Relaxed structures from a DFT study of Al substituting for Ni at the asymmetric 35.4° grain boundary (1 -4 1)/(-11 -4 5) (Σ27) in CsCl-type NiAl

They can include metastable forms and reference structures, such as a clean host or a free molecule. Learned potentials proposed many of the starting structures, and made any amorphous part.

A form of the boundary (Al143Ni127), relaxed in r2SCAN:
270
Lattice="9.498 0 -0.0032 -4.3173 10.99 -0.0009 -0.5086 4.0031 31.7134" pbc="T T T"
Al 0.845 1.852 0.024
Ni 5.586 1.852 0.033
Ni -2.159 5.495 0
Al 2.59 5.495 0
Ni -2.987 8.12 0.636
Al 1.743 8.11 0.643
Ni 3.024 0.838 0.676
Al 7.752 0.824 0.688
Al -0.021 4.485 0.694
Ni 4.746 4.487 0.714
Al -0.853 7.107 1.337
Ni 3.915 7.08 1.321
Ni -3.869 10.781 1.318
Ni 2.124 3.49 1.364
Al 6.893 3.479 1.381
Al 0.855 10.795 1.361
Ni 1.284 6.066 2.036
Al 6.068 6.111 2.032
Ni 3.029 9.742 1.99
Al -1.691 9.767 1.995
Ni -0.443 2.479 2.079
Al 4.285 2.467 2.08
Al 5.213 8.713 2.636
Al 1.736 1.463 2.713
Ni 6.472 1.484 2.734
Ni -1.294 5.081 2.736
Al 3.43 5.055 2.732
Ni 0.468 8.687 2.669
Al 2.634 7.676 3.3
Al 4.321 11.387 3.305
Ni 3.864 0.467 3.444
Ni 5.594 4.118 3.404
Ni -2.11 7.721 3.388
Al 0.858 4.063 3.458
Ni 4.731 6.638 4.038
Ni -3.031 10.388 3.952
Al 1.708 10.378 3.966
Al 0.001 6.661 4.072
Al 7.766 3.139 4.164
Ni 3.012 3.101 4.256
Ni 3.921 9.318 4.605
Ni 0.394 1.997 4.71
Al -0.872 9.391 4.664
Al 5.201 2.155 4.77
Ni 2.181 5.663 4.782
Al 6.904 5.688 4.786
Ni 1.365 8.241 5.212
Ni 7.369 1.048 5.255
Al 6.023 8.291 5.308
Al 2.509 0.987 5.497
Ni -0.373 4.71 5.59
Al 4.382 4.721 5.639
Al 5.216 10.852 6
Ni 0.462 11.154 5.982
Ni -1.319 7.349 6.055
Al 3.529 7.32 6.061
Al 1.723 3.682 6.265
Al 2.65 10.063 6.45
Al -0.649 2.315 6.883
Ni 3.843 2.605 6.879
Al 1.142 6.313 6.936
Ni 5.83 6.417 7.008
Al 0.139 8.94 7.034
Al 7.304 4.446 7.201
Al 6.122 1.758 7.39
Ni 4.689 8.889 7.465
Al -2.443 8.897 7.689
Al -0.99 11.477 8.059
Ni -3.415 10.997 8.179
Ni 0.104 4.365 8.251
Ni 1.261 10.572 8.3
Al 4.863 4.343 8.355
Ni 3.595 6.488 8.352
Al -1.144 6.619 8.364
Al 2.455 8.506 8.425
Al 1.471 2.289 8.707
Al 3.604 10.965 8.923
Ni 1.064 6.872 9.412
Al 5.663 7.14 9.384
Al 2.285 4.81 9.509
Al -0.236 9.127 9.531
Ni 7.019 4.996 9.568
Al 8.292 2.812 9.702
Ni 3.618 2.734 9.795
Al 0.652 11.701 10.22
Al -2.92 9.684 10.29
Ni -4.2 11.813 10.328
Ni 1.945 9.609 10.533
Ni 4.465 5.312 10.63
Ni -1.662 7.515 10.575
Al -0.311 5.348 10.709
Al 3.199 7.424 10.656
Ni 1.009 3.248 10.934
Al 5.788 3.263 10.893
Al -1.957 12.139 11.189
Ni 2.837 12.156 11.232
Al 4.103 10.035 11.519
Ni -0.687 10.03 11.638
Al 0.61 7.888 11.742
Ni 5.379 7.941 11.724
Ni 1.849 5.751 11.851
Al 6.611 5.816 11.868
Ni 7.925 3.706 12.026
Al 3.181 3.719 12.052
Ni 4.511 1.665 12.33
Al 9.248 1.669 12.449
Ni -3.241 10.551 12.6
Al 1.485 10.548 12.683
Ni 2.788 8.442 12.832
Al -1.994 8.411 12.862
Ni -0.735 6.293 13.021
Al 4.036 6.286 13.004
Al 0.566 4.194 13.222
Ni 5.321 4.187 13.188
Ni 1.92 2.12 13.485
Al 6.65 2.115 13.472
Al -1.109 11.023 13.774
Ni 3.646 11.011 13.764
Ni 0.175 8.904 13.989
Al 4.937 8.896 13.973
Al 1.459 6.776 14.146
Ni 6.195 6.767 14.131
Ni 2.732 4.666 14.339
Al 7.485 4.661 14.342
Al 4.064 2.58 14.59
Ni 8.783 2.574 14.636
Al -3.694 11.469 14.858
Ni 1.047 11.483 14.896
Ni -2.409 9.38 15.104
Al 2.347 9.362 15.105
Ni 3.631 7.247 15.291
Al -1.134 7.254 15.296
Ni 0.15 5.138 15.475
Al 4.909 5.137 15.47
Ni 6.21 3.029 15.726
Al 1.458 3.051 15.717
Al 3.203 11.935 15.997
Ni -1.549 11.957 15.989
Al -0.247 9.849 16.244
Ni 4.512 9.849 16.239
Ni 1.03 7.739 16.423
Al 5.796 7.733 16.418
Al 2.314 5.624 16.609
Ni 7.071 5.606 16.61
Ni 3.614 3.503 16.818
Al 8.356 3.517 16.856
Ni -4.121 12.412 17.078
Al 0.598 12.407 17.125
Al -2.823 10.325 17.372
Ni 1.929 10.32 17.375
Ni -1.534 8.219 17.583
Al 3.202 8.21 17.568
Al -0.275 6.09 17.741
Ni 4.486 6.082 17.725
Al 5.77 3.963 17.94
Ni 1.015 3.975 17.95
Al -1.988 12.872 18.242
Ni 2.742 12.866 18.229
Ni -0.66 10.799 18.526
Al 4.095 10.792 18.492
Al 0.625 8.701 18.71
Ni 5.397 8.693 18.694
Ni 1.873 6.545 18.882
Al 6.656 6.575 18.852
Al 3.176 4.438 19.031
Ni 7.903 4.436 19.114
Al 4.911 13.317 19.262
Ni 0.151 13.321 19.384
Ni -3.264 11.28 19.688
Al 1.48 11.267 19.662
Al -1.95 9.17 19.846
Ni 2.813 9.236 19.863
Ni -0.717 7.045 19.99
Al 4.052 7.098 19.972
Ni 5.348 4.956 20.076
Al 0.558 4.951 20.195
Ni 1.824 2.83 20.482
Al 6.618 2.847 20.525
Al -1.127 11.723 20.821
Ni 3.653 11.738 20.78
Al 4.973 9.638 21.005
Ni 6.324 7.472 21.139
Al 1.462 7.562 21.058
Ni 0.197 9.674 21.084
Ni 2.716 5.377 21.181
Ni 8.861 3.173 21.386
Al 7.581 5.302 21.424
Al 4.009 3.285 21.494
Ni 1.043 12.252 21.919
Al -3.63 12.174 22.012
Ni -2.357 9.99 22.146
Al 4.898 5.86 22.183
Al 2.376 10.176 22.205
Al -1.001 7.846 22.33
Ni 3.597 8.114 22.302
Al 1.058 4.022 22.791
Al 3.191 12.697 23.007
Al 2.206 6.48 23.289
Ni 3.4 4.415 23.414
Al 5.805 8.367 23.35
Ni 1.066 8.499 23.362
Al -0.201 10.643 23.359
Ni 8.076 3.99 23.535
Ni 4.557 10.621 23.463
Al 5.652 3.509 23.655
Al 7.104 6.089 24.025
Ni -0.028 6.097 24.249
Al -1.46 13.229 24.324
Al -2.643 10.54 24.513
Al 4.522 6.046 24.68
Ni -1.169 8.569 24.706
Al 3.52 8.673 24.778
Ni 0.818 12.381 24.835
Al 5.31 12.672 24.831
Al 2.011 4.923 25.264
Al 2.938 11.304 25.449
Ni 4.199 3.832 25.732
Al -0.555 4.135 25.714
Ni 5.98 7.637 25.659
Al 1.133 7.667 25.653
Al 0.279 10.265 26.075
Ni 5.035 10.277 26.124
Al 2.152 14 26.217
Al -1.362 6.695 26.406
Ni 3.297 6.745 26.502
Ni -2.708 13.938 26.459
Al -2.242 9.299 26.928
Ni 2.481 9.323 26.932
Al -0.54 12.832 26.944
Ni 4.268 12.99 27.005
Al 5.534 5.595 27.05
Ni 0.74 5.668 27.109
Al -3.105 11.847 27.55
Ni 1.65 11.885 27.458
Al 4.66 8.326 27.642
Al 2.953 4.608 27.749
Ni -0.069 8.348 27.676
Ni 7.692 4.598 27.762
Ni 6.771 7.266 28.326
Ni -0.933 10.868 28.31
Al 3.804 10.923 28.256
Ni 0.797 14.52 28.27
Al 0.341 3.599 28.409
Al 2.027 7.31 28.414
Ni 4.193 6.299 29.045
Al 1.231 9.932 28.982
Ni 5.956 9.905 28.978
Ni -1.811 13.502 28.98
Al 2.925 13.523 29.001
Al -0.552 6.274 29.078
Al 0.376 12.519 29.634
Ni 5.104 12.508 29.635
Ni 1.633 5.244 29.724
Al 6.352 5.219 29.719
Al -1.407 8.875 29.682
Ni 3.377 8.92 29.678
Al -2.232 11.507 30.333
Al 3.806 4.192 30.354
Ni 8.53 4.205 30.397
Ni 0.747 7.906 30.393
Al 5.515 7.879 30.377
Ni 2.537 11.497 30.35
Ni -0.085 10.499 31
Al 4.683 10.501 31.02
Ni 1.637 14.148 31.038
Al -3.091 14.162 31.026
Al 2.919 6.876 31.071
Ni 7.649 6.866 31.078
Ni -0.925 13.135 31.681
Al 3.816 13.134 31.69

A form of the boundary (Al147Ni131), relaxed in r2SCAN:
278
Lattice="9.498 0 0.0003 -4.3173 10.99 -0.0045 -3.3415 6.9709 32.5453" pbc="T T T"
Al 0.887 1.818 0.001
Ni -2.159 5.495 0
Al 2.59 5.495 0
Ni -0.451 9.156 0.012
Al 4.295 9.159 -0.002
Ni 3.043 0.798 0.666
Al 7.782 0.804 0.672
Al 0.008 4.482 0.68
Ni 4.766 4.488 0.675
Ni -3.045 8.14 0.677
Al 1.713 8.139 0.666
Ni 3.859 7.152 1.338
Ni -3.885 10.758 1.332
Al 0.869 10.771 1.336
Ni 2.194 3.466 1.365
Al 6.917 3.46 1.36
Al -0.891 7.128 1.365
Ni -0.411 2.424 2.028
Al 4.354 2.431 2.009
Al -1.737 9.747 2.024
Ni 1.288 6.146 2.064
Al 6.02 6.133 2.06
Ni 3.009 9.736 2.071
Ni 6.503 1.341 2.675
Al 1.758 1.401 2.652
Ni -1.308 5.131 2.715
Al 3.476 5.148 2.699
Ni 0.433 8.745 2.679
Al 5.162 8.718 2.721
Al 0.858 4.078 3.328
Ni -0.383 11.324 3.343
Al 4.34 11.36 3.335
Ni 5.609 4.102 3.394
Ni -2.189 7.747 3.473
Al 2.564 7.751 3.452
Al 7.758 3.039 3.991
Ni 3.074 3.126 3.97
Ni -3.04 10.311 4.029
Al 0.02 6.806 4.119
Al 1.698 10.273 4.143
Ni 4.675 6.795 4.238
Ni 0.453 1.983 4.642
Al 5.229 2.002 4.627
Ni 2.141 5.703 4.71
Al 6.839 5.714 4.738
Al -0.867 9.333 4.746
Ni 3.931 9.354 4.789
Al -1.686 12.052 5.199
Ni -0.441 4.78 5.293
Ni 3.039 11.865 5.312
Al 4.292 4.748 5.478
Al 6.021 8.392 5.618
Al 1.718 3.659 5.907
Ni 6.474 3.714 6.018
Ni -1.414 7.216 6.127
Al -4.252 10.991 6.057
Ni 0.368 10.914 6.187
Al 3.33 7.354 6.252
Ni 3.889 2.648 6.489
Al -0.797 2.74 6.485
Al 0.956 6.056 6.929
Ni 5.616 6.323 6.917
Al 2.903 9.945 6.989
Al 0.175 8.527 7.126
Ni 1.379 1.642 7.222
Al 6.039 1.613 7.164
Al -1.778 10.379 7.181
Al -1.698 5.281 7.487
Al 5.271 4.17 8.119
Ni 7.413 3.136 8.387
Al 2.664 3.407 8.366
Al -2.517 7.938 8.391
Ni 2.074 7.997 8.442
Ni -0.48 12.243 8.447
Ni -3.759 10.185 8.459
Al 4.4 12.135 8.481
Al 0.899 10.338 8.661
Al 3.45 5.975 8.784
Al 0.069 3.809 9.182
Ni 3.14 10.429 9.544
Al 4.379 8.411 9.592
Ni -2.915 12.713 9.642
Al 1.744 12.714 9.702
Ni 5.657 6.3 9.85
Ni -0.368 8.517 9.764
Al -1.704 10.601 9.774
Al 0.851 6.385 9.928
Ni 2.131 4.347 10.436
Al 6.973 4.277 10.38
Ni 3.981 13.188 10.644
Ni -2.993 8.82 10.728
Al -0.787 13.212 10.667
Al -4.262 10.995 10.776
Al 1.76 8.922 10.904
Ni 0.433 11.07 10.863
Al -1.676 6.823 11.057
Ni 3.06 6.836 11.05
Al 4.396 4.753 11.36
Ni -0.332 4.776 11.495
Ni 5.682 2.624 11.848
Al 0.924 2.671 11.765
Al 2.672 11.462 11.894
Ni 3.931 9.327 11.99
Ni -2.128 11.544 11.961
Al -0.864 9.371 12.074
Al 5.236 7.279 12.201
Ni 0.459 7.312 12.254
Ni 6.564 5.238 12.54
Al 1.809 5.281 12.604
Ni 3.108 3.194 12.841
Al 7.852 3.125 12.851
Ni -4.688 11.973 13
Al 0.035 11.99 13.073
Al -3.424 9.835 13.159
Ni 1.302 9.86 13.188
Ni -2.135 7.754 13.41
Al 2.639 7.781 13.398
Al -0.804 5.72 13.711
Ni 3.984 5.71 13.684
Ni 0.514 3.634 13.957
Al 5.26 3.621 13.969
Ni 2.218 12.454 14.143
Al -2.542 12.481 14.153
Ni -1.294 10.34 14.319
Al 3.498 10.326 14.3
Ni 4.799 8.242 14.527
Al 0.031 8.26 14.572
Ni 1.359 6.197 14.829
Al 6.115 6.172 14.825
Al 2.667 4.093 15.057
Ni 7.416 4.078 15.076
Al -5.121 12.935 15.242
Ni -0.392 12.953 15.263
Ni -3.847 10.817 15.441
Al 0.895 10.813 15.462
Al -2.543 8.73 15.712
Ni 2.219 8.728 15.682
Al 3.532 6.65 15.943
Ni -1.225 6.644 15.999
Ni 4.817 4.525 16.192
Al 0.065 4.551 16.178
Ni -2.977 13.423 16.352
Al 1.775 13.397 16.366
Ni 3.065 11.304 16.544
Al -1.691 11.298 16.6
Al 4.384 9.218 16.831
Ni -0.379 9.22 16.862
Al 0.945 7.135 17.082
Ni 5.687 7.131 17.103
Ni 2.233 4.995 17.281
Al 6.962 5.013 17.302
Ni -5.576 13.87 17.467
Al -0.826 13.855 17.486
Al -4.274 11.776 17.718
Ni 0.482 11.751 17.715
Ni -2.958 9.706 18.016
Al 1.809 9.688 17.972
Al -1.657 7.622 18.243
Ni 3.135 7.608 18.225
Ni -0.378 5.494 18.401
Al 4.382 5.467 18.391
Al -3.42 14.326 18.575
Ni 1.327 14.314 18.587
Al 2.644 12.228 18.833
Ni -2.144 12.238 18.86
Al -0.799 10.167 19.146
Ni 3.975 10.194 19.133
Ni 0.538 8.088 19.356
Al 5.265 8.113 19.385
Al 1.806 5.958 19.471
Ni 6.529 5.975 19.544
Al -6.012 14.823 19.693
Ni -1.268 14.754 19.703
Al 0.031 12.667 19.939
Ni -4.724 12.71 20.003
Ni 1.382 10.636 20.289
Al -3.395 10.669 20.343
Al 2.705 8.577 20.47
Ni 3.968 6.404 20.583
Al -0.832 6.486 20.65
Ni -2.091 8.621 20.553
Ni -3.841 15.324 20.696
Al 0.916 15.277 20.778
Ni 2.172 13.172 21.049
Al -2.555 13.195 21.184
Ni -1.22 11.112 21.493
Al 3.516 11.125 21.486
Al 0.08 9.026 21.639
Ni 1.407 6.878 21.68
Al 6.102 6.953 21.767
Ni 4.833 9.128 21.815
Al 2.627 4.736 21.877
Ni -2.14 4.76 21.9
Ni -0.29 13.601 22.107
Al -5.132 13.671 22.164
Al 0.99 11.563 22.615
Ni -3.816 11.648 22.694
Al 0.096 5.234 22.842
Al 3.544 7.347 22.77
Ni 2.208 9.431 22.78
Ni 4.756 5.235 22.902
Ni -1.3 7.519 22.999
Al -2.539 9.537 22.952
Al 1.771 14.139 23.361
Al -1.609 11.972 23.76
Al 0.942 7.61 23.882
Ni 2.321 5.705 24.096
Al -2.559 5.813 24.062
Ni 5.6 7.763 24.084
Ni -0.234 9.951 24.101
Al 4.357 10.01 24.153
Al -0.823 14.541 24.178
Ni -5.573 14.812 24.157
Al -3.431 13.778 24.425
Al 3.538 12.667 25.056
Ni 0.462 16.306 25.322
Al 3.619 7.569 25.363
Al 1.666 9.421 25.417
Al -4.198 16.335 25.38
Al -1.062 8.003 25.555
Ni -3.776 11.625 25.627
Al 0.884 11.892 25.615
Al 2.637 15.208 26.058
Ni -2.048 15.3 26.054
Al -1.49 10.594 26.292
Ni 1.472 7.034 26.357
Ni 3.255 10.732 26.417
Al 6.093 6.957 26.486
Ni -4.634 14.234 26.526
Al 0.122 14.289 26.636
Al -4.181 9.556 26.926
Al -2.452 13.2 27.066
Ni -1.198 6.083 27.232
Al 3.526 5.896 27.344
Ni 2.281 13.168 27.251
Ni -2.09 8.594 27.754
Al 2.708 8.615 27.798
Al -4.999 12.234 27.806
Ni -0.301 12.245 27.833
Al -3.389 15.946 27.917
Ni 1.388 15.965 27.902
Ni -2.835 11.153 28.306
Al 0.143 7.675 28.401
Al 1.82 11.142 28.425
Ni 4.88 7.637 28.515
Ni -1.233 14.822 28.573
Al -5.917 14.909 28.553
Al -0.724 10.197 29.091
Ni 4.03 10.201 29.071
Al -2.499 6.588 29.208
Ni 2.224 6.624 29.201
Ni -3.768 13.846 29.15
Al 0.983 13.87 29.216
Al -3.322 9.23 29.823
Al -1.636 12.8 29.844
Ni 3.149 12.817 29.828
Ni 1.407 9.203 29.865
Al 0.083 16.547 29.892
Ni -4.662 16.607 29.869
Ni -1.169 8.212 30.473
Al 3.577 8.201 30.519
Al -4.18 11.815 30.484
Ni 0.552 11.801 30.48
Al -2.513 15.517 30.535
Ni 2.251 15.524 30.515
Al 0.971 7.177 31.208
Ni 5.726 7.19 31.212
Ni -2.018 10.796 31.205
Al 2.731 10.82 31.178
Al -5.077 14.487 31.183
Ni -0.354 14.482 31.179
Al 0.127 9.809 31.878
Ni 4.886 9.808 31.866
Ni -2.925 13.46 31.869
Al 1.832 13.466 31.863
Al -5.941 17.144 31.872
Ni -1.202 17.15 31.877
Ni 2.292 8.792 32.532
